Relaxed surfaces of SrMo8O12 (P4/mnc)

Miller indices refer to the conventional cell with roughly a = 9.5 Å, c = 5.7 Å. A slab's termination, or an adsorbate's site, needn't be the most stable one. Unless it was free, the lattice is the bulk crystal's, which may come from another functional.

A (100) slab (32 Mo, 48 O and 4 Sr atoms), relaxed in r2SCAN with the first 46 atoms held:
84
Lattice="5.7328 0 0 0 9.5543 0 0 0 34.6981" pbc="T T F"
O 1.402 9.109 12.477
O 4.331 9.109 12.477
O 1.465 4.331 12.667
O 4.268 4.331 12.667
O 0 1.955 12.967
O 2.866 1.993 13.006
Mo 0 8.177 13.637
Mo 2.866 8.231 13.583
Mo 1.433 0.968 13.993
Mo 4.3 0.968 13.993
O 1.465 7.071 14.515
O 4.268 7.071 14.515
Sr 2.866 4.777 14.96
O 1.465 2.483 15.406
O 4.268 2.483 15.406
Mo 1.433 8.587 15.928
Mo 4.3 8.587 15.928
Mo 2.866 1.323 16.337
Mo 0 1.377 16.284
O 2.866 7.561 16.915
O 0 7.6 16.954
O 1.465 5.223 17.254
O 4.268 5.223 17.254
O 1.402 0.446 17.444
O 4.331 0.446 17.444
O 2.866 2.822 17.744
O 0 2.784 17.783
Mo 0 6.1 18.361
Mo 2.866 6.154 18.414
Mo 1.433 3.809 18.77
Mo 4.3 3.809 18.77
O 1.402 7.26 19.292
O 4.331 7.26 19.292
Sr 0 0 19.738
O 1.402 2.294 20.183
O 4.331 2.294 20.183
Mo 1.433 5.745 20.705
Mo 4.3 5.745 20.705
Mo 2.866 3.4 21.061
Mo 0 3.454 21.115
O 2.866 6.732 21.731
O 0 6.77 21.692
O 1.402 9.109 22.032
O 4.331 9.109 22.032
O 1.465 4.331 22.221
O 4.268 4.331 22.221
O 2.829 1.984 7.847
O 1.471 4.722 7.936
O 4.401 4.686 7.931
O 0.081 1.871 8.333
Mo 1.503 3.018 8.901
Mo 4.02 3.002 8.878
Mo 0.063 5.666 9.015
Mo 2.961 5.704 8.965
O 1.475 7.011 9.404
O 4.401 7.042 9.422
Sr 0.028 9.407 10.361
O 4.344 2.062 10.558
O 1.405 2.22 10.664
Mo 1.484 5.618 11.166
Mo 4.338 5.67 11.172
Mo 2.988 3.333 11.483
Mo 5.633 3.403 11.513
O 0.035 6.818 12.024
O 2.881 6.756 12.082
O 0.015 1.979 22.616
O 2.902 2.04 22.674
Mo 0.121 8.11 23.215
Mo 2.766 8.18 23.185
Mo 4.351 0.841 23.532
Mo 1.472 0.893 23.526
O 4.271 6.997 24.034
O 1.477 6.839 24.14
Sr 2.894 4.63 24.338
O 4.342 2.234 25.294
O 1.535 2.265 25.276
Mo 0.095 0.927 25.733
Mo 2.929 0.889 25.683
Mo 1.154 7.779 25.82
Mo 4.369 7.796 25.797
O 2.947 6.648 26.366
O 1.535 9.463 26.767
O 4.338 9.5 26.762
O 5.695 6.762 26.852

A (100) slab (32 Mo, 48 O and 4 Sr atoms), relaxed in r2SCAN with the first 46 atoms held:
84
Lattice="5.7328 0 0 0 9.5543 0 0 0 34.6981" pbc="T T F"
O 1.402 9.109 12.477
O 4.331 9.109 12.477
O 1.465 4.331 12.667
O 4.268 4.331 12.667
O 0 1.955 12.967
O 2.866 1.993 13.006
Mo 0 8.177 13.637
Mo 2.866 8.231 13.583
Mo 1.433 0.968 13.993
Mo 4.3 0.968 13.993
O 1.465 7.071 14.515
O 4.268 7.071 14.515
Sr 2.866 4.777 14.96
O 1.465 2.483 15.406
O 4.268 2.483 15.406
Mo 1.433 8.587 15.928
Mo 4.3 8.587 15.928
Mo 2.866 1.323 16.337
Mo 0 1.377 16.284
O 2.866 7.561 16.915
O 0 7.6 16.954
O 1.465 5.223 17.254
O 4.268 5.223 17.254
O 1.402 0.446 17.444
O 4.331 0.446 17.444
O 2.866 2.822 17.744
O 0 2.784 17.783
Mo 0 6.1 18.361
Mo 2.866 6.154 18.414
Mo 1.433 3.809 18.77
Mo 4.3 3.809 18.77
O 1.402 7.26 19.292
O 4.331 7.26 19.292
Sr 0 0 19.738
O 1.402 2.294 20.183
O 4.331 2.294 20.183
Mo 1.433 5.745 20.705
Mo 4.3 5.745 20.705
Mo 2.866 3.4 21.061
Mo 0 3.454 21.115
O 2.866 6.732 21.731
O 0 6.77 21.692
O 1.402 9.109 22.032
O 4.331 9.109 22.032
O 1.465 4.331 22.221
O 4.268 4.331 22.221
O 1.393 4.665 7.934
O 4.34 4.665 7.934
O 2.866 1.835 7.992
O 0 1.849 8.4
Mo 1.63 2.992 8.92
Mo 4.102 2.992 8.92
Mo 2.866 5.684 8.944
Mo 0 5.651 9.002
O 1.404 7.013 9.403
O 4.329 7.013 9.403
Sr 0 9.445 10.35
O 1.384 2.187 10.683
O 4.349 2.187 10.683
Mo 1.441 5.654 11.146
Mo 4.292 5.654 11.146
Mo 2.866 3.381 11.484
Mo 0 3.464 11.531
O 0 6.822 12.024
O 2.866 6.755 12.089
O 0 1.978 22.609
O 2.866 2.045 22.674
Mo 0 8.159 23.214
Mo 2.866 8.241 23.167
Mo 1.426 0.877 23.553
Mo 4.307 0.877 23.553
O 1.483 6.964 24.015
O 4.25 6.964 24.015
Sr 2.866 4.668 24.348
O 1.463 2.236 25.296
O 4.27 2.236 25.296
Mo 2.866 0.874 25.696
Mo 0 0.907 25.755
Mo 1.236 7.769 25.778
Mo 4.497 7.769 25.778
O 2.866 6.627 26.298
O 0 6.612 26.706
O 1.473 9.442 26.764
O 4.26 9.442 26.764

A (110) slab (32 Mo, 48 O and 4 Sr atoms), relaxed in r2SCAN with the first 30 atoms held:
84
Lattice="5.7328 0 0 0 13.5119 0 0 0 28.9119" pbc="T T F"
Mo 1.433 3.378 12.447
Mo 4.3 3.378 12.447
O 1.465 1.307 12.519
O 4.268 1.307 12.519
O 1.402 5.449 12.519
O 4.331 5.449 12.519
Mo 2.866 10.096 12.987
Mo 0 10.172 12.987
O 1.402 8.693 13.149
O 4.331 8.693 13.149
O 1.465 11.575 13.149
O 4.268 11.575 13.149
O 0 3.405 13.87
O 2.866 3.351 13.87
Sr 2.866 0 14.456
Sr 0 6.756 14.456
O 0 10.107 15.042
O 2.866 10.161 15.042
O 1.465 1.937 15.763
O 4.268 1.937 15.763
O 1.402 4.819 15.763
O 4.331 4.819 15.763
Mo 0 3.34 15.925
Mo 2.866 3.416 15.925
O 1.402 8.063 16.393
O 4.331 8.063 16.393
O 1.465 12.205 16.393
O 4.268 12.205 16.393
Mo 1.433 10.134 16.465
Mo 4.3 10.134 16.465
O 0 3.194 8.31
O 2.866 3.355 8.326
Sr 0 13.499 8.317
O 1.412 11.511 8.906
O 4.321 11.511 8.906
O 1.45 8.749 9.002
O 4.282 8.749 9.002
Mo 0 10.066 9.238
Mo 2.866 10.132 9.23
Mo 1.437 3.369 9.625
Mo 4.296 3.369 9.625
O 1.432 1.276 9.653
O 4.301 1.276 9.653
O 1.443 5.419 9.703
O 4.29 5.419 9.703
O 0 12.925 10.943
Mo 0 1.499 11.147
Mo 2.866 1.49 11.06
Mo 0 5.244 11.059
Mo 2.866 5.262 11.115
O 0 7.332 11.146
O 2.866 7.335 11.108
Mo 1.436 8.732 11.101
Mo 4.297 8.732 11.101
Mo 1.44 11.492 11.084
Mo 4.293 11.492 11.084
O 2.866 12.917 11.098
O 0 0.579 17.804
O 2.866 0.576 17.766
Mo 1.431 1.976 17.811
Mo 4.302 1.976 17.811
Mo 1.426 4.736 17.828
Mo 4.307 4.736 17.828
O 0 6.161 17.814
Mo 2.866 8.255 17.765
Mo 0 12.018 17.797
Mo 0 8.246 17.852
Mo 2.866 12 17.853
O 2.866 6.169 17.968
O 1.423 12.175 19.209
O 4.31 12.175 19.209
O 1.434 8.032 19.258
O 4.298 8.032 19.258
Mo 1.43 10.125 19.286
Mo 4.303 10.125 19.286
Mo 2.866 3.31 19.674
Mo 0 3.376 19.682
O 1.416 1.993 19.91
O 4.317 1.993 19.91
O 1.455 4.755 20.006
O 4.278 4.755 20.006
Sr 2.866 6.743 20.595
O 2.866 9.95 20.601
O 0 10.111 20.585

A (210) slab (48 Mo, 72 O and 6 Sr atoms), relaxed in r2SCAN with the first 47 atoms held:
126
Lattice="5.7328 0 0 0 21.3642 0 0 0 29.2597" pbc="T T F"
O 1.402 16.464 12.379
O 4.331 16.464 12.379
Sr 2.866 10.682 12.493
O 1.402 4.9 12.608
O 4.331 4.9 12.608
Mo 1.433 1.298 12.926
Mo 4.3 1.298 12.926
O 2.866 14.046 12.997
O 0 14.098 13.014
Mo 1.433 6.842 13.331
Mo 4.3 6.842 13.331
O 2.866 2.64 13.402
O 0 2.657 13.35
O 1.465 8.83 13.918
O 4.268 8.83 13.918
Mo 2.866 4.61 13.99
O 1.402 19.342 14.003
O 4.331 19.342 14.003
Mo 0 4.586 14.062
O 1.465 12.107 14.346
O 4.268 12.107 14.346
Mo 2.866 20.724 14.293
Mo 0 20.796 14.317
Sr 0 17.091 14.63
O 1.465 0.712 14.914
O 4.268 0.712 14.914
Mo 0 13.386 14.943
Mo 2.866 13.458 14.967
Mo 0 8.233 15.198
O 1.465 3.989 15.342
O 4.268 3.989 15.342
Mo 2.866 8.209 15.27
O 1.402 14.84 15.257
O 4.331 14.84 15.257
Mo 1.433 5.976 15.928
Mo 4.3 5.976 15.928
O 0 10.161 15.909
O 2.866 10.179 15.858
O 0 20.085 16.246
Mo 1.433 11.52 16.333
Mo 4.3 11.52 16.333
O 2.866 20.136 16.263
O 1.402 7.918 16.652
O 4.331 7.918 16.652
Sr 2.866 2.136 16.766
O 1.402 17.718 16.881
O 4.331 17.718 16.881
O 2.866 15.723 7.15
O 0 16.664 7.429
O 1.403 13.841 8.361
O 4.33 13.841 8.361
Mo 1.395 15.768 8.384
Mo 4.338 15.768 8.384
O 0 11.412 8.931
O 2.866 11.411 8.976
Mo 1.419 10.022 9.099
Mo 4.314 10.022 9.099
O 1.408 6.59 9.617
O 4.324 6.59 9.617
O 1.462 17.266 9.582
O 4.27 17.266 9.582
Mo 0 13.399 9.781
Mo 2.866 13.402 9.754
Mo 2.866 7.828 10
Mo 0 7.966 10.002
O 1.448 20.742 10.08
O 4.285 20.742 10.08
Sr 0 4.643 10.639
Mo 0 0.543 10.742
Mo 2.866 0.6 10.748
O 1.452 9.239 10.842
O 4.28 9.239 10.842
O 1.404 1.992 10.886
O 4.329 1.992 10.886
Mo 0 16.658 10.907
Mo 2.866 16.664 10.941
O 1.457 12.565 10.985
O 4.276 12.565 10.985
Mo 1.434 14.547 11.647
Mo 4.299 14.547 11.647
O 0 18.635 11.622
O 2.866 18.653 11.593
O 0 7.196 11.9
O 2.866 7.31 11.933
Mo 1.434 20.008 12.061
Mo 4.299 20.008 12.061
Mo 1.427 14.119 17.199
Mo 4.306 14.119 17.199
O 2.866 5.54 17.319
O 0 5.617 17.336
O 0 15.477 17.624
Mo 1.43 19.685 17.634
Mo 4.303 19.685 17.634
O 2.866 15.44 17.773
Mo 2.866 17.483 18.239
O 1.46 0.334 18.255
O 4.273 0.334 18.255
O 1.393 10.765 18.334
O 4.339 10.765 18.334
Mo 0 17.447 18.32
O 1.463 3.726 18.509
O 4.27 3.726 18.509
Mo 2.866 12.158 18.53
Sr 0 8.384 18.571
Mo 0 12.245 18.551
Mo 0 5.032 19.28
Mo 2.866 5.162 19.282
O 1.458 13.477 19.26
O 4.275 13.477 19.26
Mo 0 21.034 19.523
O 1.406 6.421 19.586
O 4.327 6.421 19.586
O 1.433 16.797 19.585
O 4.3 16.797 19.585
Mo 2.866 21.002 19.562
O 0 1.674 20.339
O 2.866 1.674 20.259
Mo 1.425 3.057 20.297
Mo 4.308 3.057 20.297
Mo 1.429 18.76 20.293
Mo 4.304 18.76 20.293
Sr 2.866 15.16 20.456
O 1.425 20.711 20.909
O 4.308 20.711 20.909
O 2.866 18.157 21.473
O 0 18.315 21.512

A (310) slab (64 Mo, 96 O and 8 Sr atoms), relaxed in r2SCAN with the first 64 atoms held:
168
Lattice="5.7328 0 0 0 30.2135 0 0 0 29.4823" pbc="T T F"
O 1.402 2.719 12.424
O 4.331 2.719 12.424
Mo 0 20.935 12.411
Mo 1.433 6.329 12.618
Mo 4.3 6.329 12.618
O 2.866 0.238 12.694
O 0 0.286 12.718
O 1.465 16.98 12.706
O 4.268 16.98 12.706
O 1.465 25.157 12.868
O 4.268 25.157 12.868
O 1.465 20.163 13.593
O 4.268 20.163 13.593
O 0 14.82 13.743
Mo 1.433 8.778 13.843
Mo 4.3 8.778 13.843
O 2.866 14.869 13.767
O 1.465 28.34 13.755
O 4.268 28.34 13.755
O 1.402 12.388 14.037
O 4.331 12.388 14.037
Mo 0 24.385 14.05
Mo 2.866 24.351 14.118
O 1.402 5.338 14.439
O 4.331 5.338 14.439
O 2.866 10.038 14.503
O 0 10.062 14.455
Mo 1.433 22.048 14.455
Mo 4.3 22.048 14.455
Mo 0 29.523 14.527
Mo 2.866 29.591 14.561
Sr 0 3.021 14.741
Sr 2.866 18.128 14.741
Mo 2.866 6.665 14.921
O 1.402 0.704 15.044
O 4.331 0.704 15.044
Mo 0 6.734 14.955
Mo 1.433 14.208 15.028
Mo 4.3 14.208 15.028
O 0 26.194 15.028
O 2.866 26.218 14.979
Mo 0 11.871 15.432
Mo 2.866 11.905 15.364
O 1.402 23.868 15.445
O 4.331 23.868 15.445
Mo 1.433 27.479 15.64
Mo 4.3 27.479 15.64
O 1.465 7.916 15.727
O 4.268 7.916 15.727
O 0 21.436 15.74
O 2.866 21.387 15.715
O 1.465 16.093 15.889
O 4.268 16.093 15.889
O 1.465 11.099 16.614
O 4.268 11.099 16.614
O 0 5.756 16.764
O 2.866 5.805 16.788
O 1.465 19.276 16.776
O 4.268 19.276 16.776
Mo 1.433 29.927 16.864
Mo 4.3 29.927 16.864
O 1.402 3.324 17.058
O 4.331 3.324 17.058
Mo 0 15.321 17.072
O 2.866 3.136 7.154
O 0 3.998 7.566
O 2.866 28.646 7.849
O 1.429 1.03 7.999
O 4.304 1.03 7.999
O 0 28.861 8.096
Mo 1.369 2.909 8.343
Mo 4.364 2.909 8.343
O 1.4 24.407 8.32
O 4.333 24.407 8.32
Mo 1.477 27.696 8.906
Mo 4.256 27.696 8.906
Sr 0 22.356 9.042
Mo 2.866 0.259 9.246
Mo 2.866 25.362 9.152
Mo 0 25.587 9.186
Mo 0 0.335 9.29
O 1.458 4.053 9.852
O 4.275 4.053 9.852
O 1.431 29.312 10.283
O 4.301 29.312 10.283
O 1.462 26.347 10.357
O 4.271 26.347 10.357
O 0 24.007 10.694
O 2.866 24.024 10.706
O 1.448 7.307 10.766
O 4.285 7.307 10.766
Mo 1.44 17.737 10.921
Mo 4.293 17.737 10.921
Mo 0 3.159 11.009
Mo 2.866 3.163 11.048
O 1.401 21.526 10.953
O 4.332 21.526 10.953
O 0 19.12 11.272
O 2.866 19.124 11.328
Mo 1.429 0.957 11.414
Mo 4.304 0.957 11.414
O 1.396 14.467 11.385
O 4.336 14.467 11.385
Mo 0 8.386 11.575
Mo 2.866 8.439 11.589
Mo 2.866 15.68 11.809
Mo 0 15.807 11.838
O 1.404 9.794 11.943
O 4.329 9.794 11.943
O 0 5.015 12.019
O 2.866 5.035 11.993
Mo 1.442 23.306 12.013
Mo 4.29 23.306 12.013
Sr 0 12.394 12.062
Sr 2.866 27.159 12.173
Mo 2.866 20.992 12.303
Mo 2.866 15.26 17.129
Sr 2.866 9.101 17.326
Sr 0 23.866 17.408
O 0 1.025 17.451
Mo 1.429 12.957 17.506
Mo 4.304 12.957 17.506
O 1.396 26.451 17.504
O 4.337 26.451 17.504
O 2.866 0.977 17.569
Mo 0 20.445 17.652
Mo 2.866 20.577 17.676
Mo 2.866 27.798 17.903
Mo 0 27.875 17.934
Mo 1.429 5.109 18.086
Mo 4.303 5.109 18.086
O 0 17.165 18.145
O 2.866 17.158 18.089
O 1.398 21.79 18.091
O 4.334 21.79 18.091
Mo 2.866 2.94 18.39
O 1.415 14.8 18.406
O 4.318 14.8 18.406
Mo 0 2.865 18.458
Mo 1.439 18.509 18.554
Mo 4.294 18.509 18.554
O 2.866 12.23 18.771
O 0 12.254 18.775
O 1.457 29 18.81
O 4.276 29 18.81
O 1.423 9.929 19.087
O 4.31 9.929 19.087
O 1.449 6.972 19.222
O 4.284 6.972 19.222
O 1.46 1.97 19.56
O 4.273 1.97 19.56
Mo 2.866 5.802 20.247
Mo 0 5.774 20.269
Mo 0 10.778 20.278
Mo 2.866 10.825 20.311
Sr 2.866 0.203 20.357
Mo 1.461 8.588 20.583
Mo 4.272 8.588 20.583
Mo 1.238 3.243 21.038
Mo 4.495 3.243 21.038
O 1.428 11.578 21.277
O 4.305 11.578 21.277
O 1.502 5.058 21.533
O 4.231 5.058 21.533
O 0 7.462 21.468
O 2.866 7.517 21.557
O 2.866 2.242 21.837
O 0 2.262 22.161
